Relaxed structures from a DFT study of Re on Si's site in SiGe (F-43m)

They can include metastable forms and reference structures, such as a clean host or a free molecule. Learned potentials proposed many of the starting structures, and made any amorphous part.

A periodic cell (108 Ge, 1 Re and 107 Si atoms, net moment 1 μB), relaxed in HSE06:
216
Lattice="-0.0001 0 -16.6403 16.6402 0 0.0001 0 -16.6402 0" pbc="T T T"
Ge 16.622 -16.622 -16.633
Ge 2.77 -13.863 -16.634
Ge 0.004 -5.55 -16.634
Ge 2.792 -2.791 -16.633
Ge 13.863 -2.77 -16.634
Ge 5.55 -0.003 -16.634
Si 6.935 -15.253 -15.252
Si 12.481 -15.255 -15.253
Si 4.16 -12.478 -15.252
Si 9.707 -12.48 -15.254
Si 15.255 -12.481 -15.253
Si 1.387 -9.707 -15.253
Si 6.934 -9.707 -15.254
Si 12.48 -9.707 -15.254
Si 4.158 -6.933 -15.253
Si 9.706 -6.934 -15.254
Si 15.253 -6.935 -15.252
Si 6.932 -4.158 -15.253
Si 12.478 -4.16 -15.252
Si 9.707 -1.387 -15.253
Si 1.387 -15.245 -15.241
Si 1.386 -4.168 -15.241
Si 4.168 -1.385 -15.24
Si 15.245 -1.388 -15.24
Ge -0.001 -13.86 -13.856
Ge 5.546 -13.867 -13.867
Ge 11.094 -13.867 -13.868
Ge 2.773 -11.092 -13.866
Ge 8.32 -11.093 -13.867
Ge 13.867 -11.094 -13.867
Ge 0 -8.321 -13.866
Ge 5.547 -8.319 -13.868
Ge 11.093 -8.32 -13.867
Ge 2.774 -5.554 -13.856
Ge 8.319 -5.547 -13.868
Ge 13.867 -5.546 -13.867
Ge -0.001 -2.774 -13.863
Ge 5.554 -2.775 -13.856
Ge 11.092 -2.773 -13.866
Ge 2.774 0.001 -13.863
Ge 8.321 0 -13.866
Ge 13.86 0.001 -13.856
Si 4.161 -15.253 -12.479
Si 9.708 -15.253 -12.48
Si 15.253 -15.253 -12.476
Si 1.388 -12.475 -12.475
Si 6.933 -12.48 -12.481
Si 12.48 -12.48 -12.48
Si 4.16 -9.706 -12.48
Si 9.707 -9.707 -12.48
Si 15.253 -9.708 -12.48
Si 1.385 -6.938 -12.475
Si 6.933 -6.933 -12.48
Si 12.48 -6.933 -12.481
Si 4.161 -4.161 -12.476
Si 9.706 -4.16 -12.48
Si 15.253 -4.16 -12.479
Si 1.387 -1.387 -12.478
Si 6.938 -1.385 -12.475
Si 12.475 -1.388 -12.475
Ge 2.774 -13.866 -11.093
Ge 8.321 -13.866 -11.094
Ge 13.865 -13.865 -11.092
Ge -0.001 -11.091 -11.091
Ge 5.547 -11.093 -11.094
Ge 11.093 -11.093 -11.094
Ge 2.774 -8.322 -11.091
Ge 8.32 -8.32 -11.094
Ge 13.866 -8.321 -11.094
Ge -0.001 -5.547 -11.093
Ge 5.548 -5.548 -11.092
Ge 11.093 -5.547 -11.094
Ge 2.773 -2.773 -11.092
Ge 8.322 -2.774 -11.091
Ge 13.866 -2.774 -11.092
Ge 0 0 -11.092
Ge 5.547 0.001 -11.093
Ge 11.092 0.001 -11.091
Si 1.387 -15.252 -9.707
Si 6.935 -15.253 -9.708
Si 12.479 -15.253 -9.706
Si 4.161 -12.479 -9.708
Si 9.707 -12.48 -9.707
Si 15.253 -12.479 -9.706
Si 1.387 -9.707 -9.707
Si 6.934 -9.707 -9.707
Si 12.48 -9.707 -9.707
Si 4.161 -6.935 -9.706
Si 9.707 -6.934 -9.707
Si 15.253 -6.935 -9.708
Si 1.387 -4.161 -9.707
Si 6.935 -4.161 -9.706
Si 12.479 -4.161 -9.708
Si 4.161 -1.387 -9.707
Si 9.707 -1.387 -9.707
Si 15.253 -1.387 -9.707
Ge -0.001 -13.866 -8.321
Ge 5.548 -13.865 -8.322
Ge 11.093 -13.866 -8.319
Ge 2.774 -11.091 -8.323
Ge 8.32 -11.093 -8.32
Ge 13.866 -11.093 -8.319
Ge -0.001 -8.322 -8.323
Ge 5.547 -8.321 -8.319
Ge 11.093 -8.32 -8.32
Ge 2.774 -5.547 -8.321
Ge 8.321 -5.547 -8.319
Ge 13.865 -5.548 -8.322
Ge 0 -2.773 -8.322
Ge 5.547 -2.774 -8.321
Ge 11.092 -2.774 -8.323
Ge 2.773 0 -8.322
Ge 8.322 0.001 -8.323
Ge 13.866 0.001 -8.321
Si 4.161 -15.253 -6.938
Si 9.706 -15.253 -6.933
Si 15.253 -15.253 -6.934
Si 1.385 -12.475 -6.939
Si 6.934 -12.48 -6.933
Si 12.48 -12.48 -6.933
Si 4.161 -9.708 -6.933
Si 9.707 -9.707 -6.933
Si 15.253 -9.706 -6.933
Si 1.388 -6.938 -6.939
Si 6.933 -6.933 -6.933
Si 12.48 -6.934 -6.933
Si 4.161 -4.161 -6.935
Si 9.708 -4.16 -6.933
Si 15.253 -4.161 -6.937
Si 1.387 -1.387 -6.935
Si 6.938 -1.388 -6.939
Si 12.475 -1.385 -6.939
Ge 2.775 -13.86 -5.558
Ge -0.001 -5.554 -5.558
Ge 2.774 -2.774 -5.551
Ge 13.86 -2.775 -5.558
Ge -0.001 0.001 -5.551
Ge 5.554 0.001 -5.558
Ge 8.319 -13.867 -5.546
Ge 13.867 -13.867 -5.546
Ge 0 -11.092 -5.548
Ge 5.547 -11.094 -5.546
Ge 11.093 -11.093 -5.546
Ge 2.774 -8.321 -5.548
Ge 8.32 -8.32 -5.546
Ge 13.867 -8.319 -5.546
Ge 5.546 -5.546 -5.547
Ge 11.095 -5.547 -5.546
Ge 8.322 -2.773 -5.548
Ge 11.092 0 -5.548
Si 6.933 -15.255 -4.16
Si 12.478 -15.253 -4.161
Si 1.386 -15.245 -4.173
Si 4.158 -12.481 -4.16
Si 9.707 -12.48 -4.16
Si 15.253 -12.478 -4.161
Si 1.387 -9.707 -4.16
Si 6.934 -9.707 -4.16
Si 12.48 -9.707 -4.16
Si 4.16 -6.935 -4.162
Si 9.707 -6.934 -4.16
Si 15.255 -6.933 -4.16
Si 1.387 -4.168 -4.173
Si 6.935 -4.16 -4.162
Si 12.481 -4.158 -4.16
Si 4.168 -1.388 -4.173
Si 9.707 -1.387 -4.16
Si 15.245 -1.385 -4.173
Ge 2.792 -16.622 -2.78
Ge 0.004 -13.863 -2.78
Ge 5.549 -13.864 -2.774
Ge 11.093 -13.867 -2.774
Ge 2.773 -11.093 -2.773
Ge 8.321 -11.093 -2.774
Ge 13.867 -11.093 -2.774
Ge 0 -8.32 -2.773
Ge 5.547 -8.321 -2.774
Ge 11.093 -8.32 -2.774
Ge 2.77 -5.55 -2.78
Ge 8.321 -5.547 -2.774
Ge 13.865 -5.549 -2.774
Ge 5.55 -2.77 -2.78
Ge 11.094 -2.773 -2.773
Ge 16.622 -2.791 -2.78
Ge 8.32 0 -2.773
Ge 13.864 -0.003 -2.779
Si 9.707 -15.253 -1.387
Si 4.169 -15.245 -1.368
Si 15.245 -15.244 -1.405
Si 1.387 -12.48 -1.387
Si 6.935 -12.479 -1.385
Si 12.479 -12.479 -1.389
Si 4.16 -9.707 -1.387
Si 9.707 -9.707 -1.387
Si 15.253 -9.707 -1.387
Si 1.387 -6.933 -1.387
Si 6.935 -6.935 -1.389
Si 12.479 -6.935 -1.385
Si 4.169 -4.169 -1.405
Si 9.707 -4.16 -1.387
Si 15.245 -4.169 -1.368
Re 1.387 -1.387 -1.387
Si 6.933 -1.387 -1.387
Si 12.48 -1.387 -1.387
Ge 8.321 -13.867 0.001
Ge 13.865 -13.864 0.001
Ge 0 -11.093 0
Ge 5.547 -11.093 0.001
Ge 11.093 -11.093 0
Ge 2.773 -8.32 0
Ge 8.321 -8.32 0
Ge 13.867 -8.321 0.001
Ge 5.549 -5.549 0.001
Ge 11.093 -5.547 0.001
Ge 8.32 -2.773 0
Ge 11.094 0 0

The perfect supercell (256 Ge and 256 Si atoms), relaxed in HSE06:
512
Lattice="-0.0002 0 -22.1871 22.187 0 0.0002 0 -22.187 0" pbc="T T T"
Si 1.387 -20.8 -20.8
Si 6.933 -20.8 -20.8
Si 12.48 -20.8 -20.8
Si 18.027 -20.8 -20.8
Si 4.16 -18.027 -20.8
Si 9.707 -18.027 -20.8
Si 15.253 -18.027 -20.8
Si 20.8 -18.027 -20.8
Si 1.387 -15.254 -20.8
Si 6.933 -15.254 -20.8
Si 12.48 -15.254 -20.8
Si 18.027 -15.254 -20.8
Si 4.16 -12.48 -20.8
Si 9.707 -12.48 -20.8
Si 15.253 -12.48 -20.8
Si 20.8 -12.48 -20.8
Si 1.387 -9.707 -20.8
Si 6.933 -9.707 -20.8
Si 12.48 -9.707 -20.8
Si 18.027 -9.707 -20.8
Si 4.16 -6.933 -20.8
Si 9.707 -6.933 -20.8
Si 15.253 -6.933 -20.8
Si 20.8 -6.933 -20.8
Si 1.387 -4.16 -20.8
Si 6.933 -4.16 -20.8
Si 12.48 -4.16 -20.8
Si 18.027 -4.16 -20.8
Si 4.16 -1.387 -20.8
Si 9.707 -1.387 -20.8
Si 15.253 -1.387 -20.8
Si 20.8 -1.387 -20.8
Ge 0 -19.414 -19.414
Ge 5.547 -19.414 -19.414
Ge 11.093 -19.414 -19.414
Ge 16.64 -19.414 -19.414
Ge 2.773 -16.64 -19.414
Ge 8.32 -16.64 -19.414
Ge 13.867 -16.64 -19.414
Ge 19.413 -16.64 -19.414
Ge 0 -13.867 -19.414
Ge 5.547 -13.867 -19.414
Ge 11.093 -13.867 -19.414
Ge 16.64 -13.867 -19.414
Ge 2.773 -11.093 -19.414
Ge 8.32 -11.093 -19.414
Ge 13.867 -11.093 -19.414
Ge 19.413 -11.093 -19.414
Ge 0 -8.32 -19.414
Ge 5.547 -8.32 -19.414
Ge 11.093 -8.32 -19.414
Ge 16.64 -8.32 -19.414
Ge 2.773 -5.547 -19.414
Ge 8.32 -5.547 -19.414
Ge 13.867 -5.547 -19.414
Ge 19.413 -5.547 -19.414
Ge 0 -2.773 -19.414
Ge 5.547 -2.773 -19.414
Ge 11.093 -2.773 -19.414
Ge 16.64 -2.773 -19.414
Ge 2.773 0 -19.414
Ge 8.32 0 -19.414
Ge 13.867 0 -19.414
Ge 19.413 0 -19.414
Si 4.16 -20.8 -18.027
Si 9.707 -20.8 -18.027
Si 15.253 -20.8 -18.027
Si 20.8 -20.8 -18.027
Si 1.387 -18.027 -18.027
Si 6.933 -18.027 -18.027
Si 12.48 -18.027 -18.027
Si 18.027 -18.027 -18.027
Si 4.16 -15.254 -18.027
Si 9.707 -15.254 -18.027
Si 15.253 -15.254 -18.027
Si 20.8 -15.254 -18.027
Si 1.387 -12.48 -18.027
Si 6.933 -12.48 -18.027
Si 12.48 -12.48 -18.027
Si 18.027 -12.48 -18.027
Si 4.16 -9.707 -18.027
Si 9.707 -9.707 -18.027
Si 15.253 -9.707 -18.027
Si 20.8 -9.707 -18.027
Si 1.387 -6.933 -18.027
Si 6.933 -6.933 -18.027
Si 12.48 -6.933 -18.027
Si 18.027 -6.933 -18.027
Si 4.16 -4.16 -18.027
Si 9.707 -4.16 -18.027
Si 15.253 -4.16 -18.027
Si 20.8 -4.16 -18.027
Si 1.387 -1.387 -18.027
Si 6.933 -1.387 -18.027
Si 12.48 -1.387 -18.027
Si 18.027 -1.387 -18.027
Ge 2.773 -19.414 -16.64
Ge 8.32 -19.414 -16.64
Ge 13.867 -19.414 -16.64
Ge 19.413 -19.414 -16.64
Ge 0 -16.64 -16.64
Ge 5.547 -16.64 -16.64
Ge 11.093 -16.64 -16.64
Ge 16.64 -16.64 -16.64
Ge 2.773 -13.867 -16.64
Ge 8.32 -13.867 -16.64
Ge 13.867 -13.867 -16.64
Ge 19.413 -13.867 -16.64
Ge 0 -11.093 -16.64
Ge 5.547 -11.093 -16.64
Ge 11.093 -11.093 -16.64
Ge 16.64 -11.093 -16.64
Ge 2.773 -8.32 -16.64
Ge 8.32 -8.32 -16.64
Ge 13.867 -8.32 -16.64
Ge 19.413 -8.32 -16.64
Ge 0 -5.547 -16.64
Ge 5.547 -5.547 -16.64
Ge 11.093 -5.547 -16.64
Ge 16.64 -5.547 -16.64
Ge 2.773 -2.773 -16.64
Ge 8.32 -2.773 -16.64
Ge 13.867 -2.773 -16.64
Ge 19.413 -2.773 -16.64
Ge 0 0 -16.64
Ge 5.547 0 -16.64
Ge 11.093 0 -16.64
Ge 16.64 0 -16.64
Si 1.387 -20.8 -15.254
Si 6.933 -20.8 -15.254
Si 12.48 -20.8 -15.254
Si 18.027 -20.8 -15.254
Si 4.16 -18.027 -15.254
Si 9.707 -18.027 -15.254
Si 15.253 -18.027 -15.254
Si 20.8 -18.027 -15.253
Si 1.387 -15.254 -15.254
Si 6.933 -15.254 -15.254
Si 12.48 -15.254 -15.254
Si 18.027 -15.254 -15.254
Si 4.16 -12.48 -15.254
Si 9.707 -12.48 -15.254
Si 15.253 -12.48 -15.254
Si 20.8 -12.48 -15.253
Si 1.387 -9.707 -15.254
Si 6.933 -9.707 -15.254
Si 12.48 -9.707 -15.254
Si 18.027 -9.707 -15.254
Si 4.16 -6.933 -15.254
Si 9.707 -6.933 -15.254
Si 15.253 -6.933 -15.254
Si 20.8 -6.933 -15.253
Si 1.387 -4.16 -15.254
Si 6.933 -4.16 -15.254
Si 12.48 -4.16 -15.254
Si 18.027 -4.16 -15.254
Si 4.16 -1.387 -15.254
Si 9.707 -1.387 -15.254
Si 15.253 -1.387 -15.254
Si 20.8 -1.387 -15.253
Ge 0 -19.414 -13.867
Ge 5.547 -19.414 -13.867
Ge 11.093 -19.414 -13.867
Ge 16.64 -19.414 -13.867
Ge 2.773 -16.64 -13.867
Ge 8.32 -16.64 -13.867
Ge 13.867 -16.64 -13.867
Ge 19.413 -16.64 -13.867
Ge 0 -13.867 -13.867
Ge 5.547 -13.867 -13.867
Ge 11.093 -13.867 -13.867
Ge 16.64 -13.867 -13.867
Ge 2.773 -11.093 -13.867
Ge 8.32 -11.093 -13.867
Ge 13.867 -11.093 -13.867
Ge 19.413 -11.093 -13.867
Ge 0 -8.32 -13.867
Ge 5.547 -8.32 -13.867
Ge 11.093 -8.32 -13.867
Ge 16.64 -8.32 -13.867
Ge 2.773 -5.547 -13.867
Ge 8.32 -5.547 -13.867
Ge 13.867 -5.547 -13.867
Ge 19.413 -5.547 -13.867
Ge 0 -2.773 -13.867
Ge 5.547 -2.773 -13.867
Ge 11.093 -2.773 -13.867
Ge 16.64 -2.773 -13.867
Ge 2.773 0 -13.867
Ge 8.32 0 -13.867
Ge 13.867 0 -13.867
Ge 19.413 0 -13.867
Si 4.16 -20.8 -12.48
Si 9.707 -20.8 -12.48
Si 15.253 -20.8 -12.48
Si 20.8 -20.8 -12.48
Si 1.387 -18.027 -12.48
Si 6.933 -18.027 -12.48
Si 12.48 -18.027 -12.48
Si 18.027 -18.027 -12.48
Si 4.16 -15.254 -12.48
Si 9.707 -15.254 -12.48
Si 15.253 -15.254 -12.48
Si 20.8 -15.254 -12.48
Si 1.387 -12.48 -12.48
Si 6.933 -12.48 -12.48
Si 12.48 -12.48 -12.48
Si 18.027 -12.48 -12.48
Si 4.16 -9.707 -12.48
Si 9.707 -9.707 -12.48
Si 15.253 -9.707 -12.48
Si 20.8 -9.707 -12.48
Si 1.387 -6.933 -12.48
Si 6.933 -6.933 -12.48
Si 12.48 -6.933 -12.48
Si 18.027 -6.933 -12.48
Si 4.16 -4.16 -12.48
Si 9.707 -4.16 -12.48
Si 15.253 -4.16 -12.48
Si 20.8 -4.16 -12.48
Si 1.387 -1.387 -12.48
Si 6.933 -1.387 -12.48
Si 12.48 -1.387 -12.48
Si 18.027 -1.387 -12.48
Ge 2.773 -19.414 -11.094
Ge 8.32 -19.414 -11.093
Ge 13.867 -19.414 -11.093
Ge 19.414 -19.414 -11.093
Ge 0 -16.64 -11.094
Ge 5.547 -16.64 -11.094
Ge 11.093 -16.64 -11.093
Ge 16.64 -16.64 -11.093
Ge 2.773 -13.867 -11.094
Ge 8.32 -13.867 -11.093
Ge 13.867 -13.867 -11.093
Ge 19.414 -13.867 -11.093
Ge 0 -11.093 -11.094
Ge 5.547 -11.093 -11.094
Ge 11.093 -11.093 -11.093
Ge 16.64 -11.093 -11.093
Ge 2.773 -8.32 -11.094
Ge 8.32 -8.32 -11.093
Ge 13.867 -8.32 -11.093
Ge 19.414 -8.32 -11.093
Ge 0 -5.547 -11.094
Ge 5.547 -5.547 -11.094
Ge 11.093 -5.547 -11.093
Ge 16.64 -5.547 -11.093
Ge 2.773 -2.773 -11.094
Ge 8.32 -2.773 -11.093
Ge 13.867 -2.773 -11.093
Ge 19.414 -2.773 -11.093
Ge 0 0 -11.094
Ge 5.547 0 -11.094
Ge 11.093 0 -11.093
Ge 16.64 0 -11.093
Si 1.387 -20.8 -9.707
Si 6.933 -20.8 -9.707
Si 12.48 -20.8 -9.707
Si 18.027 -20.8 -9.707
Si 4.16 -18.027 -9.707
Si 9.707 -18.027 -9.707
Si 15.253 -18.027 -9.707
Si 20.8 -18.027 -9.707
Si 1.387 -15.254 -9.707
Si 6.933 -15.254 -9.707
Si 12.48 -15.254 -9.707
Si 18.027 -15.254 -9.707
Si 4.16 -12.48 -9.707
Si 9.707 -12.48 -9.707
Si 15.253 -12.48 -9.707
Si 20.8 -12.48 -9.707
Si 1.387 -9.707 -9.707
Si 6.933 -9.707 -9.707
Si 12.48 -9.707 -9.707
Si 18.027 -9.707 -9.707
Si 4.16 -6.933 -9.707
Si 9.707 -6.933 -9.707
Si 15.253 -6.933 -9.707
Si 20.8 -6.933 -9.707
Si 1.387 -4.16 -9.707
Si 6.933 -4.16 -9.707
Si 12.48 -4.16 -9.707
Si 18.027 -4.16 -9.707
Si 4.16 -1.387 -9.707
Si 9.707 -1.387 -9.707
Si 15.253 -1.387 -9.707
Si 20.8 -1.387 -9.707
Ge 0 -19.414 -8.32
Ge 5.547 -19.414 -8.32
Ge 11.093 -19.414 -8.32
Ge 16.64 -19.414 -8.32
Ge 2.773 -16.64 -8.32
Ge 8.32 -16.64 -8.32
Ge 13.867 -16.64 -8.32
Ge 19.414 -16.64 -8.32
Ge 0 -13.867 -8.32
Ge 5.547 -13.867 -8.32
Ge 11.093 -13.867 -8.32
Ge 16.64 -13.867 -8.32
Ge 2.773 -11.093 -8.32
Ge 8.32 -11.093 -8.32
Ge 13.867 -11.093 -8.32
Ge 19.414 -11.093 -8.32
Ge 0 -8.32 -8.32
Ge 5.547 -8.32 -8.32
Ge 11.093 -8.32 -8.32
Ge 16.64 -8.32 -8.32
Ge 2.773 -5.547 -8.32
Ge 8.32 -5.547 -8.32
Ge 13.867 -5.547 -8.32
Ge 19.414 -5.547 -8.32
Ge 0 -2.773 -8.32
Ge 5.547 -2.773 -8.32
Ge 11.093 -2.773 -8.32
Ge 16.64 -2.773 -8.32
Ge 2.773 0 -8.32
Ge 8.32 0 -8.32
Ge 13.867 0 -8.32
Ge 19.414 0 -8.32
Si 4.16 -20.8 -6.933
Si 9.707 -20.8 -6.933
Si 15.253 -20.8 -6.933
Si 20.8 -20.8 -6.933
Si 1.387 -18.027 -6.933
Si 6.933 -18.027 -6.933
Si 12.48 -18.027 -6.933
Si 18.027 -18.027 -6.933
Si 4.16 -15.254 -6.933
Si 9.707 -15.254 -6.933
Si 15.253 -15.254 -6.933
Si 20.8 -15.254 -6.933
Si 1.387 -12.48 -6.933
Si 6.933 -12.48 -6.933
Si 12.48 -12.48 -6.933
Si 18.027 -12.48 -6.933
Si 4.16 -9.707 -6.933
Si 9.707 -9.707 -6.933
Si 15.253 -9.707 -6.933
Si 20.8 -9.707 -6.933
Si 1.387 -6.933 -6.933
Si 6.933 -6.933 -6.933
Si 12.48 -6.933 -6.933
Si 18.027 -6.933 -6.933
Si 4.16 -4.16 -6.933
Si 9.707 -4.16 -6.933
Si 15.253 -4.16 -6.933
Si 20.8 -4.16 -6.933
Si 1.387 -1.387 -6.933
Si 6.933 -1.387 -6.933
Si 12.48 -1.387 -6.933
Si 18.027 -1.387 -6.933
Ge 2.773 -19.414 -5.547
Ge 8.32 -19.414 -5.547
Ge 13.867 -19.414 -5.547
Ge 19.414 -19.414 -5.547
Ge 0 -16.64 -5.547
Ge 5.547 -16.64 -5.547
Ge 11.093 -16.64 -5.547
Ge 16.64 -16.64 -5.547
Ge 2.773 -13.867 -5.547
Ge 8.32 -13.867 -5.547
Ge 13.867 -13.867 -5.547
Ge 19.414 -13.867 -5.547
Ge 0 -11.093 -5.547
Ge 5.547 -11.093 -5.547
Ge 11.093 -11.093 -5.547
Ge 16.64 -11.093 -5.547
Ge 2.773 -8.32 -5.547
Ge 8.32 -8.32 -5.547
Ge 13.867 -8.32 -5.547
Ge 19.414 -8.32 -5.547
Ge 0 -5.547 -5.547
Ge 5.547 -5.547 -5.547
Ge 11.093 -5.547 -5.547
Ge 16.64 -5.547 -5.547
Ge 2.773 -2.773 -5.547
Ge 8.32 -2.773 -5.547
Ge 13.867 -2.773 -5.547
Ge 19.414 -2.773 -5.547
Ge 0 0 -5.547
Ge 5.547 0 -5.547
Ge 11.093 0 -5.547
Ge 16.64 0 -5.547
Si 1.387 -20.8 -4.16
Si 6.933 -20.8 -4.16
Si 12.48 -20.8 -4.16
Si 18.027 -20.8 -4.16
Si 4.16 -18.027 -4.16
Si 9.707 -18.027 -4.16
Si 15.254 -18.027 -4.16
Si 20.8 -18.027 -4.16
Si 1.387 -15.254 -4.16
Si 6.933 -15.254 -4.16
Si 12.48 -15.254 -4.16
Si 18.027 -15.254 -4.16
Si 4.16 -12.48 -4.16
Si 9.707 -12.48 -4.16
Si 15.254 -12.48 -4.16
Si 20.8 -12.48 -4.16
Si 1.387 -9.707 -4.16
Si 6.933 -9.707 -4.16
Si 12.48 -9.707 -4.16
Si 18.027 -9.707 -4.16
Si 4.16 -6.933 -4.16
Si 9.707 -6.933 -4.16
Si 15.254 -6.933 -4.16
Si 20.8 -6.933 -4.16
Si 1.387 -4.16 -4.16
Si 6.933 -4.16 -4.16
Si 12.48 -4.16 -4.16
Si 18.027 -4.16 -4.16
Si 4.16 -1.387 -4.16
Si 9.707 -1.387 -4.16
Si 15.254 -1.387 -4.16
Si 20.8 -1.387 -4.16
Ge 0 -19.414 -2.773
Ge 5.547 -19.414 -2.773
Ge 11.093 -19.414 -2.773
Ge 16.64 -19.414 -2.773
Ge 2.773 -16.64 -2.773
Ge 8.32 -16.64 -2.773
Ge 13.867 -16.64 -2.773
Ge 19.414 -16.64 -2.773
Ge 0 -13.867 -2.773
Ge 5.547 -13.867 -2.773
Ge 11.093 -13.867 -2.773
Ge 16.64 -13.867 -2.773
Ge 2.773 -11.093 -2.773
Ge 8.32 -11.093 -2.773
Ge 13.867 -11.093 -2.773
Ge 19.414 -11.093 -2.773
Ge 0 -8.32 -2.773
Ge 5.547 -8.32 -2.773
Ge 11.093 -8.32 -2.773
Ge 16.64 -8.32 -2.773
Ge 2.773 -5.547 -2.773
Ge 8.32 -5.547 -2.773
Ge 13.867 -5.547 -2.773
Ge 19.414 -5.547 -2.773
Ge 0 -2.773 -2.773
Ge 5.547 -2.773 -2.773
Ge 11.093 -2.773 -2.773
Ge 16.64 -2.773 -2.773
Ge 2.773 0 -2.773
Ge 8.32 0 -2.773
Ge 13.867 0 -2.773
Ge 19.414 0 -2.773
Si 4.16 -20.8 -1.387
Si 9.707 -20.8 -1.387
Si 15.254 -20.8 -1.387
Si 20.8 -20.8 -1.387
Si 1.387 -18.027 -1.387
Si 6.933 -18.027 -1.387
Si 12.48 -18.027 -1.387
Si 18.027 -18.027 -1.387
Si 4.16 -15.254 -1.387
Si 9.707 -15.254 -1.387
Si 15.254 -15.254 -1.387
Si 20.8 -15.254 -1.387
Si 1.387 -12.48 -1.387
Si 6.933 -12.48 -1.387
Si 12.48 -12.48 -1.387
Si 18.027 -12.48 -1.387
Si 4.16 -9.707 -1.387
Si 9.707 -9.707 -1.387
Si 15.254 -9.707 -1.387
Si 20.8 -9.707 -1.387
Si 1.387 -6.933 -1.387
Si 6.933 -6.933 -1.387
Si 12.48 -6.933 -1.387
Si 18.027 -6.933 -1.387
Si 4.16 -4.16 -1.387
Si 9.707 -4.16 -1.387
Si 15.254 -4.16 -1.387
Si 20.8 -4.16 -1.387
Si 1.387 -1.387 -1.387
Si 6.933 -1.387 -1.387
Si 12.48 -1.387 -1.387
Si 18.027 -1.387 -1.387
Ge 2.773 -19.414 0
Ge 8.32 -19.414 0
Ge 13.867 -19.414 0
Ge 19.414 -19.414 0
Ge 0 -16.64 0
Ge 5.547 -16.64 0
Ge 11.093 -16.64 0
Ge 16.64 -16.64 0
Ge 2.773 -13.867 0
Ge 8.32 -13.867 0
Ge 13.867 -13.867 0
Ge 19.414 -13.867 0
Ge 0 -11.093 0
Ge 5.547 -11.093 0
Ge 11.093 -11.093 0
Ge 16.64 -11.093 0
Ge 2.773 -8.32 0
Ge 8.32 -8.32 0
Ge 13.867 -8.32 0
Ge 19.414 -8.32 0
Ge 0 -5.547 0
Ge 5.547 -5.547 0
Ge 11.093 -5.547 0
Ge 16.64 -5.547 0
Ge 2.773 -2.773 0
Ge 8.32 -2.773 0
Ge 13.867 -2.773 0
Ge 19.414 -2.773 0
Ge 0 0 0
Ge 5.547 0 0
Ge 11.093 0 0
Ge 16.64 0 0
